Relaxed point defects in In4SeS3 (Pmn21)

Each is one defect in a periodic cell, named by the atoms that it adds and removes. Nearby atoms may have rearranged, and its site needn't be the most stable one. Unless it was free, the lattice is the bulk crystal's, which may come from another functional.

Cd in place of one In atom (CdIn23S18Se6, charge -1), relaxed in r2SCAN+rVV10:
48
Lattice="-7.8691 0 -6.3939 0 -9.5983 -6.3939 -7.8691 -9.5983 6.3939" pbc="T T T"
S -9.788 -12.118 -10.283
S -7.938 -8.407 -10.21
In -7.817 -10.779 -9.646
S -13.798 -16.604 -7.091
S -11.729 -10.77 -7.093
S -3.881 -10.75 -7.095
S -9.894 -7.073 -7.085
S -6.012 -7.055 -7.073
Se -7.792 -10.913 -7.029
Se -7.773 -1.345 -7.014
In -9.887 -12.914 -6.617
In -5.656 -3.303 -6.62
In -3.993 -8.349 -6.489
In -7.944 -8.41 -6.42
Se -11.858 -17.913 -3.856
S -13.698 -12.133 -3.895
S -9.798 -12.115 -3.891
S -5.832 -12.139 -3.884
S -7.95 -8.433 -3.908
Se -11.896 -8.318 -3.851
Se -4.03 -8.325 -3.861
S -5.848 -2.535 -3.878
In -1.912 -6.335 -3.483
In -13.997 -15.929 -3.448
In -9.798 -6.305 -3.447
In -6.123 -6.298 -3.448
In -9.782 -15.9 -3.345
In -7.811 -10.81 -3.255
In -11.759 -10.809 -3.179
In -3.879 -10.814 -3.197
In -3.893 -1.21 -3.199
S -9.938 -16.601 -0.681
Se -7.778 -10.891 -0.652
S -11.712 -10.743 -0.69
S -9.842 -7.09 -0.717
S -5.981 -7.086 -0.711
In -2.009 -3.277 -0.256
In -9.885 -12.93 -0.236
In -5.672 -12.942 -0.217
In -5.657 -3.336 -0.223
In -3.997 -8.386 -0.067
In -11.869 -8.342 -0.085
Cd -7.93 -17.961 0.009
In -7.917 -8.406 0.041
S -9.806 -12.122 2.492
S -7.937 -8.458 2.532
In -6.135 -6.295 3.047
In -7.818 -10.842 3.201

Cd in place of one In atom (CdIn23S18Se6, charge +1), loosely relaxed in r2SCAN+rVV10:
48
Lattice="-7.8691 0 -6.3939 0 -9.5983 -6.3939 -7.8691 -9.5983 6.3939" pbc="T T T"
S -8.136 -8.477 -10.388
S -9.878 -12.122 -10.291
In -7.893 -10.864 -9.655
Cd -5.993 -7.706 -9.444
Se -7.765 -10.818 -7.053
S -11.705 -10.706 -7.081
S -3.867 -10.694 -7.091
S -9.906 -6.996 -7.051
S -5.991 -7.023 -7.083
Se -7.79 -1.289 -7.084
S -13.836 -16.59 -6.985
In -9.853 -12.871 -6.677
In -5.668 -12.871 -6.587
In -5.685 -3.319 -6.596
In -3.946 -8.328 -6.389
In -8.003 -8.352 -6.328
Se -11.575 -17.952 -3.981
S -13.729 -12.263 -3.929
S -9.782 -12.121 -3.933
S -5.843 -12.061 -3.89
S -7.964 -8.375 -3.854
S -5.84 -2.448 -3.9
Se -11.883 -8.365 -3.801
Se -4.06 -8.208 -3.81
In -9.623 -15.729 -3.411
In -9.866 -6.238 -3.431
In -1.934 -6.151 -3.398
In -6.198 -6.208 -3.306
In -11.799 -10.898 -3.245
In -7.842 -10.773 -3.247
In -3.912 -10.722 -3.179
In -3.83 -1.235 -3.185
S -9.883 -16.581 -0.682
S -11.743 -10.792 -0.741
S -9.865 -7.006 -0.681
Se -7.777 -10.839 -0.641
S -5.986 -6.993 -0.622
In -9.843 -12.883 -0.288
In -5.649 -12.886 -0.319
In -11.846 -8.387 -0.238
In -2.037 -3.282 -0.243
In -7.933 -17.981 -0.145
In -7.931 -8.351 0.04
In -4.01 -8.336 -0.022
S -9.796 -12.178 2.477
S -7.892 -8.448 2.539
In -6.069 -6.275 3.012
In -7.795 -10.864 3.083

Cd in place of one In atom (CdIn23S18Se6, atomic moments summing to 0.6 μB), relaxed in r2SCAN+rVV10:
48
Lattice="-7.8691 0 -6.3939 0 -9.5983 -6.3939 -7.8691 -9.5983 6.3939" pbc="T T T"
S -9.809 -12.131 -10.295
S -7.758 -8.519 -10.246
In -7.811 -10.894 -9.603
S -9.879 -7.102 -7.319
S -3.868 -10.737 -7.156
S -13.803 -16.59 -7.067
S -11.747 -10.726 -7.069
S -5.993 -6.983 -7.099
Se -7.806 -1.449 -7.08
Se -7.784 -10.911 -7.005
In -5.584 -3.276 -6.693
In -9.923 -12.874 -6.581
In -7.916 -8.383 -6.49
In -4.049 -8.372 -6.535
S -7.964 -8.405 -3.987
S -5.859 -12.157 -3.888
S -13.669 -12.111 -3.919
S -9.824 -12.07 -3.883
Se -4.209 -8.403 -3.88
Se -11.861 -8.219 -3.921
S -5.827 -2.551 -3.932
Se -11.784 -17.864 -3.818
In -1.932 -6.979 -3.647
In -13.961 -15.872 -3.506
In -6.21 -6.166 -3.465
In -9.751 -6.273 -3.419
In -7.819 -10.771 -3.286
In -3.878 -1.204 -3.266
In -3.902 -10.886 -3.152
In -11.773 -10.709 -3.221
In -9.681 -15.875 -3.043
Se -7.782 -10.796 -0.68
S -11.72 -10.65 -0.726
S -9.827 -6.983 -0.701
S -6.005 -6.989 -0.724
In -9.876 -12.84 -0.383
S -9.893 -16.597 -0.288
In -5.73 -12.897 -0.236
In -5.638 -3.349 -0.232
In -2.078 -3.32 -0.242
Cd -7.836 -18.104 -0.066
In -11.823 -8.266 -0.06
In -4.028 -8.316 -0.136
In -7.919 -8.326 0.066
S -9.835 -12.189 2.414
S -7.923 -8.481 2.559
In -7.852 -10.901 3.126
In -6.16 -6.274 3.071

Ge in place of one Se atom (GeIn24S18Se5, charge -2), relaxed in r2SCAN+rVV10:
48
Lattice="-7.8691 0 -6.3939 0 -9.5983 -6.3939 -7.8691 -9.5983 6.3939" pbc="T T T"
S -7.898 -8.399 -10.246
S -9.794 -12.023 -10.14
In -7.767 -10.736 -9.525
S -9.907 -6.932 -7.192
S -11.727 -10.663 -7.084
S -3.996 -10.629 -7.072
S -6.003 -6.866 -7.112
S -13.953 -16.899 -7.03
Se -7.747 -10.752 -6.928
Ge -7.83 -1.933 -6.887
In -9.813 -12.818 -6.722
In -7.953 -8.232 -6.47
In -4.034 -8.237 -6.521
In -5.46 -3.31 -6.415
S -13.695 -12.104 -4.101
S -9.781 -12.083 -3.977
Se -11.835 -17.931 -3.853
S -5.803 -12.053 -3.917
Se -11.85 -8.289 -3.859
S -7.965 -8.315 -3.944
Se -4.05 -8.202 -3.88
In -1.861 -6.262 -3.664
S -5.832 -2.54 -3.734
In -13.947 -15.873 -3.579
In -7.818 -10.727 -3.366
In -6.151 -6.196 -3.414
In -9.689 -15.985 -3.296
In -11.789 -10.829 -3.288
In -9.83 -6.233 -3.345
In -3.908 -10.687 -3.181
In -3.831 -1.229 -3.152
Se -7.805 -10.855 -0.766
S -11.664 -10.754 -0.801
S -6.002 -7.021 -0.678
S -9.732 -16.825 -0.606
S -9.857 -7.06 -0.647
In -5.673 -12.849 -0.363
In -9.911 -13.041 -0.328
In -5.615 -3.487 -0.205
In -11.844 -8.409 -0.083
In -3.966 -8.266 -0.077
In -7.932 -18.557 0.004
In -2.358 -3.175 0.016
In -7.905 -8.423 0.054
S -9.849 -12.083 2.292
S -7.902 -8.553 2.527
In -6.171 -6.392 3.12
In -7.836 -11 3.371

Ge in place of one Se atom (GeIn24S18Se5), loosely relaxed in r2SCAN+rVV10:
48
Lattice="-7.8691 0 -6.3939 0 -9.5983 -6.3939 -7.8691 -9.5983 6.3939" pbc="T T T"
S -9.861 -12.014 -10.266
S -7.911 -8.432 -10.276
In -7.827 -10.743 -9.515
S -5.952 -7.017 -7.214
S -3.982 -10.759 -7.051
S -9.891 -6.852 -7.126
S -13.878 -16.752 -7.002
Se -7.913 -10.766 -6.936
In -5.878 -12.953 -6.629
In -9.998 -12.838 -6.607
In -3.981 -8.31 -6.498
In -7.959 -8.221 -6.444
In -5.312 -4.107 -5.887
S -13.672 -12.178 -4.192
Se -11.845 -17.962 -3.886
S -9.81 -12.109 -3.918
S -5.878 -12.026 -3.912
Se -11.86 -8.302 -3.872
S -7.973 -8.316 -3.933
Se -3.994 -8.214 -3.882
In -13.937 -15.888 -3.739
In -1.805 -6.252 -3.602
S -5.883 -2.588 -3.558
In -6.116 -6.351 -3.427
In -9.708 -16.001 -3.347
In -11.834 -10.843 -3.322
In -7.878 -10.716 -3.308
In -9.861 -6.216 -3.344
In -3.981 -10.691 -3.175
In -3.861 -1.236 -3.202
S -11.958 -10.786 -0.807
S -9.709 -16.917 -0.679
Se -7.907 -10.856 -0.721
S -3.935 -10.643 -0.708
S -9.85 -7.068 -0.655
S -6.004 -7.017 -0.746
Ge -14.809 -11.382 -0.614
In -5.745 -12.888 -0.461
In -10.006 -12.893 -0.302
In -11.817 -8.422 -0.124
In -3.957 -8.242 -0.082
In -1.651 -2.147 -0.063
In -7.782 -18.452 -0.022
In -7.895 -8.404 0.055
S -9.811 -12.11 2.415
S -7.876 -8.526 2.52
In -6.158 -6.338 3.087
In -7.738 -10.975 3.286

Ge in place of one Se atom (GeIn24S18Se5, charge -1, atomic moments summing to 0.5 μB), relaxed in r2SCAN+rVV10:
48
Lattice="-7.8691 0 -6.3939 0 -9.5983 -6.3939 -7.8691 -9.5983 6.3939" pbc="T T T"
S -9.836 -12.042 -10.168
S -7.936 -8.436 -10.247
In -7.797 -10.766 -9.54
S -6.007 -6.948 -7.163
S -11.759 -10.659 -7.086
S -3.914 -10.635 -7.079
S -9.898 -6.95 -7.131
S -13.942 -16.85 -7.004
Ge -7.56 -1.818 -6.965
Se -7.774 -10.827 -6.944
In -9.904 -12.823 -6.646
In -7.948 -8.29 -6.455
In -4.017 -8.232 -6.502
In -5.409 -3.52 -6.281
S -13.691 -12.161 -4.123
Se -11.848 -17.932 -3.863
S -9.807 -12.081 -3.934
S -5.832 -12.045 -3.905
S -7.959 -8.336 -3.943
Se -4.039 -8.201 -3.874
Se -11.888 -8.298 -3.84
S -5.847 -2.572 -3.676
In -13.98 -15.901 -3.64
In -1.851 -6.262 -3.586
In -9.837 -6.263 -3.378
In -6.15 -6.226 -3.417
In -9.708 -15.975 -3.334
In -11.833 -10.835 -3.277
In -7.846 -10.728 -3.326
In -3.937 -10.68 -3.173
In -3.846 -1.218 -3.188
S -11.778 -10.789 -0.783
Se -7.814 -10.835 -0.736
S -9.878 -7.075 -0.67
S -6.012 -7 -0.688
S -9.743 -16.785 -0.62
In -9.881 -12.954 -0.401
In -5.705 -12.876 -0.395
In -5.551 -3.347 -0.198
In -11.849 -8.426 -0.092
In -3.993 -8.265 -0.056
In -7.943 -18.468 -0.005
In -2.069 -2.961 -0.024
In -7.914 -8.389 0.058
S -9.864 -12.11 2.302
S -7.915 -8.548 2.527
In -6.193 -6.372 3.135
In -7.832 -11.008 3.274

N in place of one S atom (In24NS17Se6, charge -1), loosely relaxed in r2SCAN+rVV10:
48
Lattice="-7.8691 0 -6.3939 0 -9.5983 -6.3939 -7.8691 -9.5983 6.3939" pbc="T T T"
N -7.912 -8.272 -10.408
S -9.677 -11.889 -10.219
In -7.814 -10.241 -9.704
S -13.877 -16.774 -7.125
S -11.797 -10.818 -7.098
S -3.844 -10.803 -7.081
Se -7.778 -10.737 -7.109
S -9.886 -7.116 -7.118
S -5.989 -7.069 -7.113
Se -7.781 -1.297 -7.009
In -9.786 -12.813 -6.811
In -4.032 -8.409 -6.47
In -5.666 -3.283 -6.454
In -7.925 -8.32 -6.279
S -5.852 -12.16 -3.973
S -9.795 -12.07 -4.003
Se -11.875 -17.942 -3.844
S -13.708 -12.145 -3.847
S -7.919 -8.385 -3.789
Se -11.891 -8.325 -3.845
Se -4.014 -8.338 -3.847
S -5.96 -2.301 -3.846
In -14.192 -16.168 -3.579
In -1.68 -6.605 -3.57
In -9.812 -15.891 -3.367
In -9.826 -6.28 -3.401
In -6.048 -6.238 -3.377
In -7.807 -10.83 -3.276
In -11.745 -10.827 -3.18
In -3.927 -10.838 -3.218
In -3.856 -1.243 -3.194
S -9.871 -16.778 -0.7
Se -7.787 -10.928 -0.669
S -11.675 -10.791 -0.687
S -9.884 -7.074 -0.677
S -5.967 -7.095 -0.663
In -5.769 -3.268 -0.392
In -9.868 -12.995 -0.187
In -5.691 -12.987 -0.133
In -11.868 -8.407 -0.059
In -3.975 -8.429 -0.065
In -7.934 -8.427 -0.017
In -1.983 -3.293 -0.048
In -7.934 -18.015 0.26
S -9.786 -12.19 2.524
S -7.984 -8.468 2.483
In -6.178 -6.333 2.986
In -7.83 -10.831 3.183

N in place of one S atom (In24NS17Se6, charge +1), loosely relaxed in r2SCAN+rVV10:
48
Lattice="-7.8691 0 -6.3939 0 -9.5983 -6.3939 -7.8691 -9.5983 6.3939" pbc="T T T"
N -7.816 -8.559 -10.396
S -9.735 -11.907 -10.246
In -7.697 -10.548 -9.647
S -9.887 -7.135 -7.522
S -13.909 -16.79 -7.088
S -11.777 -10.765 -7.059
S -3.818 -10.772 -7.143
S -5.96 -6.946 -7.128
Se -7.838 -1.432 -7.082
Se -7.738 -10.739 -7.049
In -9.792 -12.795 -6.71
In -5.562 -3.263 -6.665
In -4.137 -8.441 -6.494
In -7.902 -8.259 -6.409
S -2.008 -7.126 -6.327
S -5.929 -12.192 -3.963
S -9.826 -12.052 -3.955
Se -11.788 -8.189 -3.972
S -13.681 -12.084 -3.88
S -7.946 -8.321 -3.932
S -5.848 -2.424 -3.94
Se -11.864 -17.842 -3.775
Se -4.397 -8.455 -3.822
In -14.321 -16.204 -3.579
In -1.896 -7.821 -3.595
In -11.756 -10.687 -3.253
In -7.845 -10.743 -3.333
In -9.751 -6.195 -3.325
In -6.261 -5.94 -3.3
In -3.833 -1.195 -3.266
In -3.997 -10.98 -3.135
In -9.733 -15.81 -2.854
S -11.685 -10.662 -0.752
Se -7.758 -10.77 -0.72
S -9.893 -6.938 -0.648
S -6.023 -6.942 -0.638
In -9.831 -12.813 -0.389
In -5.719 -3.27 -0.352
In -5.762 -12.928 -0.152
In -4.056 -8.341 -0.18
In -11.827 -8.312 -0.006
In -2.091 -3.345 -0.025
In -7.966 -8.311 0.051
In -7.814 -18.221 0.225
S -9.809 -12.18 2.401
S -7.991 -8.431 2.554
In -6.151 -6.3 2.989
In -7.854 -10.843 3.096

N in place of one S atom (In24NS17Se6, charge +3), loosely relaxed in r2SCAN+rVV10:
48
Lattice="-7.8691 0 -6.3939 0 -9.5983 -6.3939 -7.8691 -9.5983 6.3939" pbc="T T T"
N -7.811 -8.756 -10.405
S -9.708 -12.199 -10.117
In -7.724 -10.731 -9.642
S -9.814 -7.178 -7.593
S -3.697 -10.842 -7.285
Se -7.853 -1.513 -7.195
S -5.903 -7.073 -7.129
S -13.998 -16.669 -7.022
Se -7.713 -10.891 -7.009
S -11.743 -10.782 -6.995
In -5.593 -3.41 -6.714
In -4.044 -8.549 -6.526
In -7.876 -8.378 -6.494
In -9.824 -12.822 -6.345
S -1.951 -7.17 -6.309
S -7.983 -8.381 -4.01
Se -11.807 -8.189 -4.046
S -5.834 -2.562 -3.96
S -5.906 -12.294 -3.893
Se -4.321 -8.646 -3.854
Se -11.827 -17.82 -3.762
S -13.651 -12.177 -3.847
In -1.842 -7.909 -3.652
In -6.119 -6.095 -3.594
In -14.404 -16.341 -3.533
In -9.725 -6.209 -3.54
In -3.894 -1.198 -3.384
In -7.681 -10.713 -3.318
In -11.857 -10.62 -3.274
In -3.919 -11.126 -3.074
S -9.805 -12.09 -3.008
In -9.675 -15.883 -2.794
S -9.843 -6.804 -0.763
S -5.897 -6.816 -0.766
Se -7.39 -10.475 -0.663
S -12.012 -10.374 -0.717
In -9.785 -11.371 -0.442
In -5.588 -3.361 -0.379
In -4.012 -8.321 -0.269
In -5.685 -13.075 -0.105
In -11.832 -7.97 0.045
In -2.061 -3.507 0.021
In -7.861 -7.991 0.092
In -7.776 -18.33 0.218
S -9.806 -12.1 1.991
S -7.938 -8.409 2.546
In -7.818 -10.847 2.993
In -6.104 -6.244 3.052

N in place of one S atom (In24NS17Se6, atomic moments summing to 0.6 μB), loosely relaxed in r2SCAN+rVV10:
48
Lattice="-7.8691 0 -6.3939 0 -9.5983 -6.3939 -7.8691 -9.5983 6.3939" pbc="T T T"
N -7.895 -8.474 -10.44
S -9.752 -11.954 -10.205
In -7.828 -10.435 -9.68
S -9.89 -7.113 -7.247
S -5.986 -7.042 -7.175
S -13.907 -16.787 -7.057
S -11.79 -10.752 -7.082
S -3.841 -10.772 -7.108
Se -7.781 -10.739 -7.074
Se -7.815 -1.429 -7.053
In -9.819 -12.8 -6.745
In -5.755 -12.849 -6.735
In -4.041 -8.397 -6.512
In -5.606 -3.31 -6.486
In -7.926 -8.295 -6.325
S -5.868 -12.067 -3.963
S -9.807 -12.04 -3.969
S -13.71 -12.174 -3.901
Se -11.882 -8.284 -3.858
Se -4.086 -8.278 -3.867
S -5.935 -2.37 -3.862
Se -11.869 -17.894 -3.823
S -7.945 -8.317 -3.844
In -14.289 -16.355 -3.556
In -1.648 -6.999 -3.561
In -9.848 -6.227 -3.355
In -7.837 -10.745 -3.283
In -6.133 -6.129 -3.315
In -9.751 -15.844 -3.209
In -11.79 -10.796 -3.216
In -3.932 -10.792 -3.183
In -3.87 -1.227 -3.22
Se -7.79 -10.838 -0.675
S -11.715 -10.742 -0.717
S -9.888 -7.008 -0.648
S -6.003 -7.016 -0.631
S -9.834 -16.738 -0.5
In -9.862 -12.903 -0.336
In -5.719 -12.926 -0.221
In -11.848 -8.368 -0.055
In -4.018 -8.362 -0.074
In -2.088 -3.344 -0.029
In -7.953 -8.364 0.053
In -7.909 -18.175 0.2
S -9.844 -12.212 2.44
S -7.991 -8.497 2.546
In -6.194 -6.329 3.043
In -7.86 -10.908 3.127

N in place of one S atom (In24NS17Se6, charge +2, atomic moments summing to 0.6 μB), loosely relaxed in r2SCAN+rVV10:
48
Lattice="-7.8691 0 -6.3939 0 -9.5983 -6.3939 -7.8691 -9.5983 6.3939" pbc="T T T"
N -7.857 -8.663 -10.404
S -9.784 -11.948 -10.278
In -6.281 -7.182 -9.881
In -7.766 -10.661 -9.629
S -9.909 -7.101 -7.536
S -3.805 -10.757 -7.154
S -5.988 -7.015 -7.247
S -11.762 -10.72 -7.072
Se -7.838 -1.451 -7.124
Se -7.753 -10.767 -7.038
S -13.936 -16.716 -6.877
In -9.836 -12.816 -6.698
In -5.57 -3.279 -6.66
In -4.113 -8.439 -6.476
In -7.973 -8.287 -6.426
S -1.994 -7.103 -6.243
S -5.967 -12.177 -3.952
S -9.829 -12.062 -3.952
S -7.962 -8.281 -3.964
Se -11.822 -8.208 -3.962
S -5.855 -2.42 -3.96
S -13.725 -12.118 -3.928
Se -11.69 -17.838 -3.809
Se -4.408 -8.44 -3.828
In -1.898 -7.786 -3.586
In -9.811 -6.152 -3.388
In -11.796 -10.728 -3.301
In -7.871 -10.701 -3.333
In -6.276 -5.919 -3.264
In -3.85 -1.213 -3.264
In -4.024 -10.977 -3.141
In -9.616 -15.509 -2.667
S -11.725 -10.672 -0.789
Se -7.766 -10.698 -0.72
S -9.92 -6.903 -0.701
S -6.046 -6.871 -0.609
In -9.812 -12.733 -0.392
In -5.699 -3.27 -0.319
In -5.77 -12.872 -0.232
In -4.103 -8.305 -0.177
In -11.82 -8.316 -0.082
In -2.1 -3.368 -0.082
In -7.997 -8.24 0.079
In -7.851 -18.271 0.194
S -9.821 -12.164 2.367
S -8.043 -8.388 2.58
In -7.861 -10.815 3.046
In -6.157 -6.309 3.079

Mg in place of one In atom (In23MgS18Se6, charge +1), loosely relaxed in r2SCAN+rVV10:
48
Lattice="-7.8691 0 -6.3939 0 -9.5983 -6.3939 -7.8691 -9.5983 6.3939" pbc="T T T"
S -8.209 -8.541 -10.267
S -9.869 -12.123 -10.247
In -7.858 -10.907 -9.576
S -6.007 -7.144 -7.567
S -11.723 -10.658 -7.116
S -9.965 -6.979 -7.087
Se -7.738 -1.321 -7.099
Se -7.778 -10.838 -6.987
S -3.801 -10.745 -7.043
In -9.91 -12.853 -6.656
In -5.656 -12.852 -6.554
In -4.038 -8.318 -6.573
In -5.673 -3.389 -6.563
In -7.977 -8.293 -6.51
S -13.839 -16.673 -6.397
S -13.708 -12.237 -3.976
S -7.946 -8.291 -4.004
Se -4.152 -8.192 -3.961
S -9.747 -12.088 -3.912
S -5.85 -12.036 -3.866
S -5.826 -2.492 -3.887
Se -11.523 -18.052 -3.85
Se -11.896 -8.353 -3.748
Mg -13.88 -17.157 -3.629
In -9.876 -6.237 -3.467
In -9.66 -15.767 -3.376
In -2.026 -6.18 -3.445
In -7.828 -10.663 -3.301
In -6.202 -6.15 -3.299
In -11.78 -10.9 -3.238
In -3.9 -10.67 -3.228
In -3.802 -1.338 -3.127
S -9.872 -16.592 -0.669
S -11.735 -10.865 -0.727
Se -7.771 -10.723 -0.682
S -9.91 -7.022 -0.685
S -5.981 -6.905 -0.587
In -5.693 -12.818 -0.399
In -9.727 -12.874 -0.335
In -1.972 -3.333 -0.177
In -11.772 -8.494 -0.081
In -8.04 -18.078 -0.007
In -4.046 -8.313 0.018
In -7.919 -8.258 0.083
S -9.744 -12.201 2.454
S -7.84 -8.402 2.588
In -7.775 -10.846 3.066
In -6.045 -6.254 3.356

Mg in place of one In atom (In23MgS18Se6, atomic moments summing to 0.6 μB), relaxed in r2SCAN+rVV10:
48
Lattice="-7.8691 0 -6.3939 0 -9.5983 -6.3939 -7.8691 -9.5983 6.3939" pbc="T T T"
S -9.772 -12.15 -10.304
S -7.788 -8.539 -10.314
In -7.771 -10.906 -9.624
S -9.905 -7.115 -7.33
S -3.833 -10.766 -7.156
S -11.712 -10.726 -7.072
S -6.005 -7.008 -7.107
Se -7.762 -1.346 -7.057
S -13.915 -16.675 -7.037
Se -7.745 -10.91 -7.024
In -9.883 -12.872 -6.574
In -7.942 -8.391 -6.491
In -4.064 -8.402 -6.54
S -7.996 -8.406 -3.99
S -5.829 -12.156 -3.889
S -13.644 -12.074 -3.911
S -9.786 -12.061 -3.879
Se -4.238 -8.424 -3.882
Se -11.905 -8.21 -3.927
S -5.789 -2.565 -3.948
Se -11.822 -17.873 -3.806
In -1.964 -7.01 -3.654
In -13.997 -15.878 -3.515
In -6.239 -6.165 -3.489
In -9.79 -6.274 -3.421
In -7.778 -10.765 -3.277
In -3.846 -1.215 -3.269
In -3.858 -10.901 -3.156
In -11.727 -10.693 -3.217
In -9.748 -15.851 -3.019
Se -7.745 -10.783 -0.671
S -11.681 -10.654 -0.721
S -9.895 -6.984 -0.702
S -6.043 -6.985 -0.74
In -9.838 -12.83 -0.363
S -9.87 -16.678 -0.293
In -13.457 -12.856 -0.343
In -1.975 -3.301 -0.283
In -5.695 -12.887 -0.213
In -5.607 -3.353 -0.235
In -4.071 -8.317 -0.145
Mg -7.884 -18.083 0.006
In -11.887 -8.277 -0.046
In -7.968 -8.308 0.057
S -9.777 -12.166 2.428
S -7.972 -8.439 2.551
In -7.812 -10.845 3.15
In -6.2 -6.26 3.125

Mg in place of one In atom (In23MgS18Se6, charge -1), relaxed in r2SCAN+rVV10:
48
Lattice="-7.8691 0 -6.3939 0 -9.5983 -6.3939 -7.8691 -9.5983 6.3939" pbc="T T T"
S -9.852 -12.134 -10.331
S -8.223 -8.525 -10.259
In -7.874 -10.897 -9.606
S -6.013 -7.115 -7.613
S -3.751 -10.74 -7.074
S -9.976 -6.971 -7.084
Se -7.82 -10.792 -7.013
In -9.985 -12.829 -6.683
In -4.021 -8.32 -6.709
In -5.655 -12.787 -6.597
In -7.964 -8.241 -6.534
In -6.124 -3.596 -6.406
S -13.978 -16.275 -6.145
Se -4.134 -8.25 -4.071
Se -11.58 -18.079 -3.96
S -13.797 -12.234 -4.016
S -7.963 -8.225 -4.023
S -9.683 -12.12 -3.949
S -5.909 -11.98 -3.901
S -5.831 -2.529 -3.813
Mg -13.89 -17.092 -3.728
In -9.797 -15.814 -3.655
Se -11.882 -8.671 -3.637
In -6.097 -6.213 -3.358
In -2.068 -6.236 -3.413
In -3.9 -10.704 -3.268
In -7.872 -10.591 -3.274
In -10.046 -6.314 -3.257
In -3.789 -1.303 -3.186
In -11.777 -11.254 -2.975
In -5.782 -15.846 -2.683
S -3.927 -10.679 -0.779
S -9.973 -16.445 -0.729
Se -15.433 -10.58 -0.73
Se -7.929 -10.526 -0.675
S -5.82 -6.904 -0.651
S -11.713 -11.986 -0.614
S -9.834 -6.736 -0.547
In -5.898 -12.801 -0.422
In -11.87 -8.716 -0.421
In -1.685 -3.246 -0.362
In -9.335 -13.128 -0.155
In -8.051 -17.765 0.007
In -7.877 -8.041 0.027
In -3.989 -8.387 0.148
S -9.659 -12.151 2.555
S -7.756 -8.224 2.551
In -7.734 -10.663 3.052

Zn in place of one In atom (In23S18Se6Zn, charge -1), relaxed in r2SCAN+rVV10:
48
Lattice="-7.8691 0 -6.3939 0 -9.5983 -6.3939 -7.8691 -9.5983 6.3939" pbc="T T T"
S -9.753 -12.092 -10.322
S -7.972 -8.421 -10.294
In -7.755 -10.803 -9.68
S -13.889 -16.653 -7.065
Se -7.747 -10.872 -7.066
S -11.693 -10.769 -7.09
S -3.841 -10.76 -7.098
S -9.924 -7.071 -7.094
S -6.013 -7.052 -7.084
In -5.673 -3.258 -6.674
In -9.831 -12.906 -6.631
In -4.034 -8.385 -6.464
In -7.965 -8.386 -6.407
S -9.805 -12.095 -3.926
S -5.812 -12.112 -3.924
S -7.975 -8.431 -3.907
S -5.766 -2.507 -3.91
Se -11.93 -17.906 -3.839
S -13.799 -12.022 -3.845
Se -11.899 -8.311 -3.833
Se -4.057 -8.321 -3.846
In -1.964 -6.292 -3.453
In -9.767 -15.961 -3.437
In -14.026 -15.859 -3.448
In -9.826 -6.3 -3.396
In -6.165 -6.298 -3.398
In -7.807 -10.818 -3.264
In -11.792 -10.825 -3.191
In -3.853 -10.818 -3.193
In -3.78 -1.208 -3.216
Se -15.604 -10.867 -0.751
S -9.912 -16.679 -0.673
Se -7.736 -10.907 -0.673
S -11.671 -10.76 -0.687
S -9.893 -7.114 -0.669
S -6.032 -7.115 -0.677
In -1.908 -3.225 -0.317
In -5.629 -3.311 -0.244
In -9.831 -12.88 -0.081
In -11.911 -8.385 -0.059
In -7.96 -18.039 -0.019
In -5.64 -12.895 -0.048
In -4.029 -8.394 -0.049
In -7.964 -8.453 0.102
S -9.649 -12.02 2.545
S -7.96 -8.532 2.566
In -6.214 -6.353 2.962
Zn -7.793 -10.774 3.148

Zn in place of one In atom (In23S18Se6Zn, charge +1), loosely relaxed in r2SCAN+rVV10:
48
Lattice="-7.8691 0 -6.3939 0 -9.5983 -6.3939 -7.8691 -9.5983 6.3939" pbc="T T T"
S -9.834 -12.084 -10.309
S -7.988 -8.429 -10.315
In -7.839 -10.856 -9.654
Zn -6.018 -7.871 -9.341
S -6.002 -7.156 -7.247
S -13.855 -16.554 -7.052
Se -7.743 -10.851 -7.051
S -11.671 -10.697 -7.084
S -3.812 -10.744 -7.095
S -9.929 -6.996 -7.05
Se -7.743 -1.235 -7.064
In -9.845 -12.879 -6.672
In -5.632 -12.886 -6.58
In -5.669 -3.311 -6.611
In -8.04 -8.383 -6.363
In -3.955 -8.38 -6.415
Se -11.783 -17.928 -3.932
S -13.707 -12.221 -3.908
S -9.755 -12.104 -3.931
S -5.811 -12.064 -3.884
S -7.975 -8.372 -3.887
S -5.815 -2.491 -3.892
Se -11.933 -8.346 -3.811
Se -4.051 -8.216 -3.838
In -9.762 -15.732 -3.376
In -9.896 -6.24 -3.414
In -1.923 -6.145 -3.399
In -7.804 -10.762 -3.254
In -6.202 -6.217 -3.329
In -11.762 -10.871 -3.237
In -3.882 -10.719 -3.179
In -3.827 -1.237 -3.192
S -11.718 -10.775 -0.729
S -9.916 -7.017 -0.658
S -9.901 -16.585 -0.635
Se -7.742 -10.833 -0.648
S -6.025 -7.009 -0.645
In -9.816 -12.859 -0.288
In -5.614 -12.878 -0.288
In -1.938 -3.283 -0.253
In -11.909 -8.376 -0.212
In -7.92 -17.935 -0.096
In -7.976 -8.357 0.037
In -4.04 -8.333 -0.031
S -9.765 -12.133 2.472
S -7.996 -8.42 2.537
In -6.142 -6.269 2.944
In -7.768 -10.82 3.104
